Relaxed structures from a DFT study of Ge on Si's site in SiC (P63mc); 4H polytype, hexagonal (h) Si site, neutral

They can include metastable forms, forms that only their symmetry keeps from distorting, and reference structures, such as a clean host or a free molecule. Many lattices were held, and may come from another functional.

A supercell with the defect (36 C, 1 Ge and 35 Si atoms), relaxed in r2SCAN:
72
Lattice="9.228 0 0 4.614 7.9917 0 0 0 10.0714" pbc="T T T"
Si 3.076 0 0.002
Si 6.152 0 0.002
Si 4.614 2.665 -0.001
Si 3.077 5.327 -0.001
Si 6.151 5.327 -0.001
Si 9.228 5.328 0.002
C 3.075 0 1.89
C 6.153 0 1.89
C 1.596 2.697 1.863
C 4.614 2.664 1.886
C 7.631 2.697 1.863
C 3.077 5.327 1.886
C 6.151 5.327 1.886
C 9.228 5.327 1.89
C 4.614 7.924 1.863
Si 3.087 1.779 2.517
Si 6.141 1.779 2.517
Ge 9.228 1.776 2.521
Si 4.614 4.44 2.517
Si 7.682 4.447 2.517
Si 10.774 4.448 2.517
Si 6.155 7.092 2.517
Si 9.228 7.103 2.52
Si 12.301 7.093 2.517
C 3.075 1.776 4.412
C 6.153 1.776 4.412
C 4.614 4.44 4.411
C 7.69 4.438 4.412
C 10.766 4.438 4.412
C 6.151 7.104 4.412
C 9.228 7.103 4.414
C 12.305 7.104 4.412
C 9.228 1.776 4.49
Si 3.075 0 5.036
Si 6.153 0 5.036
Si 4.614 2.664 5.035
Si 3.076 5.328 5.035
Si 6.152 5.327 5.035
Si 9.228 5.327 5.036
Si 1.544 2.667 5.053
Si 7.684 2.667 5.053
Si 4.614 7.984 5.053
C 3.076 0 6.924
C 6.152 0 6.924
C 1.543 2.666 6.935
C 4.614 2.663 6.921
C 7.685 2.666 6.935
C 3.076 5.328 6.92
C 6.152 5.328 6.92
C 9.228 5.327 6.924
C 4.614 7.986 6.935
Si 1.539 0.887 7.558
Si 4.614 0.888 7.554
Si 7.689 0.887 7.558
Si 3.08 3.554 7.554
Si 6.147 3.554 7.554
Si 9.228 3.553 7.558
Si 4.614 6.21 7.554
Si 7.69 6.215 7.554
Si 10.766 6.215 7.554
C 4.614 0.888 9.448
C 3.082 3.555 9.441
C 6.146 3.555 9.441
C 4.614 6.208 9.441
C 7.69 6.215 9.448
C 10.766 6.215 9.448
C 1.538 0.888 9.451
C 7.69 0.888 9.451
C 9.228 3.552 9.451
Si 1.547 2.669 10.061
Si 7.68 2.669 10.061
Si 4.614 7.98 10.061

A supercell with the defect (128 C, 1 Ge and 127 Si atoms), relaxed in r2SCAN:
256
Lattice="12.304 0 0 6.152 10.6556 0 0 0 20.1428" pbc="T T T"
Si 3.075 -0.001 0
Si 6.151 -0.001 0
Si 9.227 -0.001 0
Si 12.303 5.327 0
Si 10.765 7.991 0
Si 13.841 7.991 0
C 3.075 0 1.889
C 6.152 0 1.888
C 9.229 0.001 1.889
C 1.598 2.699 1.861
C 4.622 2.665 1.886
C 7.681 2.665 1.886
C 10.705 2.701 1.862
C 3.081 5.334 1.886
C 6.152 5.328 1.886
C 9.222 5.334 1.885
C 12.304 5.327 1.888
C 4.611 7.983 1.886
C 7.693 7.983 1.886
C 10.766 7.991 1.888
C 13.842 7.992 1.888
C 6.153 10.584 1.862
Si 3.092 1.78 2.516
Si 6.153 1.777 2.518
Si 9.213 1.781 2.517
Ge 12.304 1.776 2.52
Si 4.616 4.441 2.517
Si 7.689 4.442 2.517
Si 10.756 4.452 2.517
Si 13.853 4.452 2.516
Si 6.153 7.102 2.517
Si 9.228 7.104 2.517
Si 12.305 7.105 2.519
Si 15.381 7.104 2.518
Si 7.695 9.753 2.517
Si 10.767 9.768 2.519
Si 13.843 9.768 2.519
Si 16.914 9.753 2.517
C 3.077 1.779 4.412
C 6.154 1.778 4.412
C 9.23 1.779 4.412
C 4.616 4.442 4.412
C 7.692 4.442 4.412
C 10.767 4.441 4.412
C 13.844 4.441 4.412
C 6.154 7.105 4.412
C 9.23 7.105 4.412
C 12.306 7.105 4.412
C 15.382 7.105 4.412
C 7.691 9.769 4.412
C 10.768 9.769 4.412
C 13.844 9.769 4.412
C 16.921 9.769 4.412
C 12.306 1.778 4.489
Si 3.077 0.001 5.036
Si 6.153 0.001 5.036
Si 9.23 0.001 5.036
Si 4.615 2.665 5.036
Si 7.691 2.665 5.037
Si 3.078 5.329 5.036
Si 6.153 5.329 5.036
Si 9.228 5.329 5.037
Si 12.305 5.328 5.036
Si 4.615 7.992 5.037
Si 7.691 7.992 5.037
Si 10.767 7.992 5.036
Si 13.843 7.993 5.036
Si 1.546 2.669 5.053
Si 10.76 2.669 5.053
Si 6.153 10.649 5.053
C 3.076 0 6.924
C 6.152 0 6.924
C 9.229 0 6.924
C 1.543 2.667 6.936
C 4.614 2.664 6.925
C 7.69 2.664 6.925
C 10.761 2.667 6.936
C 3.077 5.328 6.925
C 6.152 5.328 6.924
C 9.228 5.328 6.925
C 12.304 5.328 6.924
C 4.614 7.991 6.925
C 7.69 7.991 6.925
C 10.766 7.992 6.924
C 13.842 7.992 6.924
C 6.152 10.65 6.936
Si 1.538 0.887 7.559
Si 4.613 0.887 7.555
Si 7.689 0.887 7.555
Si 10.764 0.887 7.559
Si 3.078 3.553 7.56
Si 6.151 3.551 7.555
Si 9.225 3.553 7.56
Si 12.303 3.552 7.559
Si 4.613 6.215 7.555
Si 7.689 6.215 7.555
Si 10.765 6.215 7.555
Si 13.841 6.215 7.555
Si 6.151 8.876 7.561
Si 9.227 8.879 7.555
Si 12.303 8.879 7.554
Si 15.379 8.879 7.555
C 4.612 0.886 9.448
C 7.688 0.886 9.448
C 6.15 3.55 9.449
C 4.612 6.214 9.449
C 7.688 6.214 9.449
C 10.764 6.214 9.448
C 13.84 6.214 9.448
C 9.226 8.878 9.448
C 12.302 8.878 9.448
C 15.378 8.878 9.448
C 1.536 0.886 9.451
C 10.764 0.886 9.452
C 3.075 3.551 9.452
C 9.224 3.551 9.452
C 12.302 3.551 9.451
C 6.15 8.876 9.452
Si 6.151 -0.001 10.071
Si 1.538 2.663 10.074
Si 4.614 2.663 10.073
Si 7.688 2.663 10.073
Si 10.764 2.663 10.074
Si 3.075 5.327 10.073
Si 6.151 5.327 10.072
Si 9.227 5.327 10.073
Si 12.303 5.327 10.073
Si 4.613 7.99 10.073
Si 7.689 7.99 10.073
Si 10.765 7.991 10.071
Si 13.841 7.991 10.071
Si 6.151 10.654 10.074
Si 9.227 10.654 10.073
Si 15.378 10.654 10.073
C 0 0 11.96
C 3.076 0 11.96
C 6.152 0 11.959
C 9.227 0 11.96
C 1.538 2.664 11.96
C 4.614 2.663 11.96
C 7.689 2.663 11.96
C 10.766 2.664 11.96
C 3.076 5.328 11.96
C 6.152 5.328 11.959
C 9.228 5.328 11.96
C 12.304 5.328 11.96
C 4.613 7.991 11.96
C 7.69 7.991 11.96
C 10.766 7.992 11.959
C 13.841 7.992 11.959
Si 3.077 1.776 12.59
Si 6.153 1.776 12.59
Si 9.229 1.776 12.59
Si 12.305 1.777 12.59
Si 4.615 4.44 12.589
Si 7.691 4.44 12.589
Si 10.767 4.441 12.59
Si 13.843 4.441 12.59
Si 6.153 7.104 12.589
Si 9.229 7.105 12.59
Si 12.305 7.105 12.59
Si 15.38 7.105 12.59
Si 7.691 9.768 12.59
Si 10.767 9.768 12.59
Si 13.842 9.768 12.59
Si 16.918 9.768 12.59
C 3.078 1.778 14.483
C 6.154 1.777 14.482
C 9.23 1.778 14.483
C 12.306 1.778 14.483
C 4.616 4.442 14.482
C 7.692 4.442 14.482
C 10.768 4.442 14.483
C 13.844 4.442 14.483
C 6.154 7.106 14.482
C 9.231 7.106 14.482
C 12.306 7.106 14.483
C 15.381 7.106 14.482
C 7.692 9.769 14.483
C 10.768 9.769 14.483
C 13.844 9.769 14.483
C 16.92 9.769 14.483
Si 0.001 0.001 15.106
Si 3.077 0.001 15.107
Si 6.153 0.001 15.107
Si 9.229 0.001 15.107
Si 1.539 2.665 15.106
Si 4.616 2.664 15.105
Si 7.69 2.664 15.105
Si 10.767 2.665 15.106
Si 3.077 5.329 15.105
Si 6.153 5.329 15.105
Si 9.229 5.329 15.105
Si 12.305 5.329 15.107
Si 4.614 7.992 15.105
Si 7.692 7.992 15.105
Si 10.767 7.993 15.107
Si 13.843 7.993 15.107
C 0 -0.001 16.994
C 3.076 0 16.994
C 6.152 0 16.994
C 9.228 0 16.994
C 1.539 2.664 16.994
C 4.615 2.663 16.991
C 7.689 2.663 16.991
C 10.766 2.664 16.994
C 3.076 5.329 16.991
C 6.152 5.328 16.992
C 9.228 5.329 16.991
C 12.304 5.328 16.994
C 4.613 7.991 16.991
C 7.691 7.991 16.991
C 10.766 7.992 16.994
C 13.842 7.992 16.994
Si 1.538 0.887 17.624
Si 4.613 0.888 17.624
Si 7.689 0.888 17.625
Si 10.765 0.887 17.624
Si 3.078 3.553 17.62
Si 6.151 3.551 17.623
Si 9.224 3.553 17.62
Si 12.303 3.552 17.624
Si 4.613 6.215 17.622
Si 7.689 6.215 17.622
Si 10.765 6.215 17.624
Si 13.841 6.215 17.624
Si 6.151 8.876 17.62
Si 9.227 8.879 17.624
Si 12.303 8.879 17.625
Si 15.379 8.879 17.625
C 1.536 0.886 19.518
C 4.612 0.886 19.518
C 7.688 0.886 19.519
C 10.764 0.886 19.519
C 3.081 3.554 19.509
C 6.15 3.551 19.516
C 9.219 3.554 19.509
C 12.302 3.55 19.518
C 4.612 6.214 19.516
C 7.687 6.214 19.516
C 10.764 6.214 19.518
C 13.84 6.214 19.518
C 6.15 8.87 19.509
C 9.226 8.878 19.519
C 12.302 8.878 19.519
C 15.378 8.878 19.519
Si 1.547 2.669 20.13
Si 4.615 2.664 20.14
Si 7.687 2.664 20.14
Si 10.755 2.669 20.13
Si 3.077 5.328 20.14
Si 6.151 5.327 20.14
Si 9.225 5.328 20.14
Si 4.613 7.988 20.14
Si 7.689 7.989 20.14
Si 6.151 10.643 20.13

A supercell with the defect (36 C, 1 Ge and 35 Si atoms), relaxed in HSE06 with r2SCAN's correction to the forces for the k-mesh:
72
Lattice="9.2062 0 0 4.6031 7.9728 0 0 0 10.0483" pbc="T T T"
Si 9.203 5.313 0.001
Si 7.669 7.97 0.001
Si 10.737 7.97 0.001
C 3.068 0 1.885
C 6.138 0 1.885
C 1.591 2.689 1.859
C 4.603 2.658 1.882
C 7.615 2.689 1.859
C 3.069 5.314 1.882
C 6.136 5.314 1.882
C 9.206 5.313 1.885
C 4.603 7.908 1.859
Si 3.082 1.777 2.511
Si 6.129 1.777 2.511
Ge 9.209 1.774 2.515
Si 4.606 4.431 2.511
Si 7.666 4.439 2.511
Si 10.751 4.439 2.511
Si 6.142 7.078 2.511
Si 9.209 7.089 2.514
Si 12.275 7.078 2.511
C 3.073 1.778 4.401
C 6.145 1.778 4.401
C 4.609 4.435 4.4
C 7.678 4.434 4.401
C 10.747 4.434 4.401
C 6.142 7.093 4.401
C 9.212 7.093 4.403
C 12.282 7.094 4.401
C 9.212 1.778 4.476
Si 3.071 0.003 5.024
Si 6.141 0.004 5.024
Si 1.543 2.664 5.041
Si 4.606 2.661 5.022
Si 7.668 2.664 5.041
Si 3.072 5.319 5.022
Si 6.14 5.318 5.022
Si 9.209 5.318 5.024
Si 4.606 7.969 5.04
C 3.069 0 6.908
C 6.138 0 6.908
C 1.54 2.66 6.919
C 4.604 2.657 6.904
C 7.668 2.66 6.919
C 3.069 5.315 6.904
C 6.139 5.315 6.904
C 9.207 5.315 6.908
C 4.604 7.967 6.919
Si 1.533 0.883 7.54
Si 4.601 0.884 7.537
Si 7.669 0.883 7.54
Si 3.071 3.544 7.536
Si 6.131 3.544 7.536
Si 9.204 3.542 7.541
Si 4.601 6.194 7.536
Si 7.67 6.198 7.537
Si 10.739 6.199 7.537
C 1.528 0.881 9.428
C 4.597 0.881 9.426
C 7.665 0.88 9.428
C 3.068 3.542 9.419
C 6.125 3.542 9.419
C 9.2 3.538 9.429
C 4.597 6.189 9.419
C 7.665 6.196 9.426
C 10.734 6.196 9.426
Si 1.54 2.661 10.037
Si 4.6 2.656 10.047
Si 7.659 2.661 10.037
Si 3.066 5.313 10.047
Si 6.133 5.312 10.047
Si 4.6 7.96 10.037

A supercell with the defect (36 C, 1 Ge and 35 Si atoms), relaxed in PBEsol with r2SCAN's correction to the forces for the k-mesh:
72
Lattice="9.2371 0 0 4.6185 7.9995 0 0 0 10.0796" pbc="T T T"
Si 9.233 5.331 0.001
Si 7.694 7.997 0.001
Si 10.773 7.997 0.001
C 3.078 0 1.891
C 6.159 0 1.891
C 1.599 2.7 1.863
C 4.618 2.667 1.887
C 7.638 2.7 1.863
C 3.08 5.332 1.887
C 6.157 5.332 1.887
C 9.237 5.331 1.891
C 4.619 7.93 1.863
Si 3.093 1.782 2.519
Si 6.149 1.782 2.519
Ge 9.24 1.78 2.523
Si 4.621 4.446 2.519
Si 7.692 4.454 2.519
Si 10.787 4.454 2.519
Si 6.164 7.101 2.519
Si 9.24 7.112 2.522
Si 12.316 7.101 2.519
C 3.084 1.784 4.415
C 6.166 1.784 4.415
C 7.704 4.449 4.415
C 10.783 4.449 4.415
C 4.625 4.45 4.414
C 6.163 7.118 4.415
C 9.243 7.117 4.417
C 12.324 7.118 4.415
C 9.243 1.784 4.494
Si 3.081 0.004 5.04
Si 6.162 0.004 5.039
Si 4.622 2.67 5.038
Si 3.082 5.337 5.038
Si 6.161 5.337 5.038
Si 9.24 5.336 5.04
Si 1.55 2.674 5.057
Si 7.694 2.674 5.057
Si 4.622 7.995 5.057
C 3.079 0 6.929
C 6.159 0 6.929
C 1.545 2.669 6.941
C 4.619 2.666 6.925
C 7.693 2.669 6.941
C 3.079 5.333 6.925
C 6.159 5.333 6.925
C 9.238 5.332 6.929
C 4.619 7.994 6.941
Si 1.539 0.886 7.564
Si 4.617 0.887 7.56
Si 7.694 0.886 7.564
Si 3.082 3.556 7.56
Si 6.151 3.556 7.56
Si 9.235 3.554 7.564
Si 4.617 6.214 7.56
Si 7.695 6.219 7.56
Si 10.775 6.219 7.56
C 3.079 3.554 9.448
C 6.145 3.554 9.448
C 4.612 6.209 9.448
C 1.533 0.883 9.458
C 4.612 0.884 9.455
C 7.691 0.883 9.458
C 9.23 3.55 9.458
C 7.69 6.216 9.455
C 10.77 6.216 9.455
Si 1.545 2.67 10.067
Si 4.615 2.665 10.078
Si 7.684 2.67 10.067
Si 6.153 5.33 10.078
Si 12.313 5.33 10.078
Si 4.615 7.986 10.067
